Relaxed structures: P63/mmc TlInS2(0001) on P63/mmc MoSe2(0001)

6 cells of TlInS2(0001) on 8 of MoSe2(0001), with [01-10] along [11-20]; the film is strained by −0.5% and −0.5% in the plane and +0.4% along its normal. The learned potential PET-MAD placed the film on the substrate, for up to three pairs of terminations. DFT then relaxed up to 6 Å on each side of the interface, with the rest of the substrate held and the rest of the film rigid, and the same atoms of each slab alone.

The strained slab of P63/mmc TlInS2(0001) alone (18 In, 36 S and 18 Tl atoms), relaxed in r2SCAN+rVV10:
72
Lattice="6.6199 0 0 0 11.466 0 0 0 35.84" pbc="T T F"
Tl 5.539 1.761 7.093
Tl 5.539 5.582 7.093
Tl 5.54 9.405 7.095
S 1.064 1.762 9.026
S 4.398 3.672 8.985
S 1.064 5.585 9.026
S 4.398 7.494 8.984
S 1.067 9.406 9.026
S 4.398 11.318 8.984
In 3.262 1.762 10.469
In 6.608 3.673 10.452
In 3.262 5.584 10.469
In 6.608 7.496 10.452
In 3.264 9.406 10.469
In 6.608 11.317 10.452
S 5.466 1.762 11.903
S 2.193 3.673 11.911
S 5.466 5.585 11.903
S 2.194 7.495 11.91
S 5.467 9.406 11.905
S 2.193 11.317 11.91
Tl 1.074 1.763 14.19
Tl 4.384 3.674 14.19
Tl 1.074 5.585 14.19
Tl 4.384 7.496 14.19
Tl 1.074 9.407 14.19
Tl 4.384 11.318 14.19
S 5.487 1.763 16.472
S 2.177 3.674 16.472
S 5.487 5.585 16.472
S 2.177 7.496 16.472
S 5.487 9.407 16.472
S 2.177 11.318 16.472
In 3.281 1.763 17.922
In 6.591 3.674 17.922
In 3.281 5.585 17.922
In 6.591 7.496 17.922
In 3.281 9.407 17.922
In 6.591 11.318 17.922
S 1.074 1.763 19.372
S 4.384 3.674 19.372
S 1.074 5.585 19.372
S 4.384 7.496 19.372
S 1.074 9.407 19.372
S 4.384 11.318 19.372
Tl 5.487 1.763 21.654
Tl 2.177 3.674 21.654
Tl 5.487 5.585 21.654
Tl 2.177 7.496 21.654
Tl 5.487 9.407 21.654
Tl 2.177 11.318 21.654
S 1.052 1.761 23.931
S 4.403 3.672 23.939
S 1.052 5.583 23.931
S 4.403 7.494 23.939
S 1.052 9.405 23.931
S 4.403 11.316 23.939
In 3.256 1.759 25.387
In 6.609 3.672 25.378
In 3.256 5.581 25.387
In 6.609 7.494 25.378
In 3.256 9.403 25.387
In 6.609 11.316 25.378
S 5.464 1.759 26.848
S 2.184 3.67 26.811
S 5.464 5.581 26.848
S 2.184 7.492 26.811
S 5.464 9.403 26.848
S 2.184 11.314 26.811
Tl 4.35 3.67 28.783
Tl 4.35 7.492 28.783
Tl 4.35 11.314 28.783
